Relaxed structures: P63/mmc Pm(0001) on Pn-3m SiC2N4(111)

7 cells of Pm(0001) on 1 of SiC2N4(111), with [1-540] along [10-1]; the film is strained by −3.0% and −3.0% in the plane and +4.5% along its normal. The learned potential PET-MAD placed the film on the substrate, for up to three pairs of terminations. DFT then relaxed up to 6 Å on each side of the interface, with the rest of the substrate held and the rest of the film rigid, and the same atoms of each slab alone.

The strained slab of P63/mmc Pm(0001) alone (Pm28), relaxed in r2SCAN+rVV10:
28
Lattice="9.3895 0 0 -4.6948 8.1316 0 0 0 23.04" pbc="T T F"
Pm 0.316 3.435 7.293
Pm -2.356 5.773 7.32
Pm 4.312 8.099 7.281
Pm 3.625 4.574 7.454
Pm 6.376 2.358 7.552
Pm 0.995 6.944 7.617
Pm 2.998 1.086 7.655
Pm 4.961 6.185 10.227
Pm 7.005 0.355 10.32
Pm 0.867 1.545 10.321
Pm 4.319 2.685 10.36
Pm -1.714 3.893 10.354
Pm 1.649 4.968 10.374
Pm -1.112 7.295 10.377
Pm 9.089 0.003 13.346
Pm 3.053 1.165 13.346
Pm 6.406 2.327 13.346
Pm 0.37 3.488 13.346
Pm 3.723 4.65 13.346
Pm -2.313 5.811 13.346
Pm 1.041 6.973 13.346
Pm 5.067 0.775 16.381
Pm -0.969 1.937 16.381
Pm 2.384 3.098 16.381
Pm 5.738 4.26 16.381
Pm -0.299 5.422 16.381
Pm 3.055 6.583 16.381
Pm -2.981 7.745 16.381
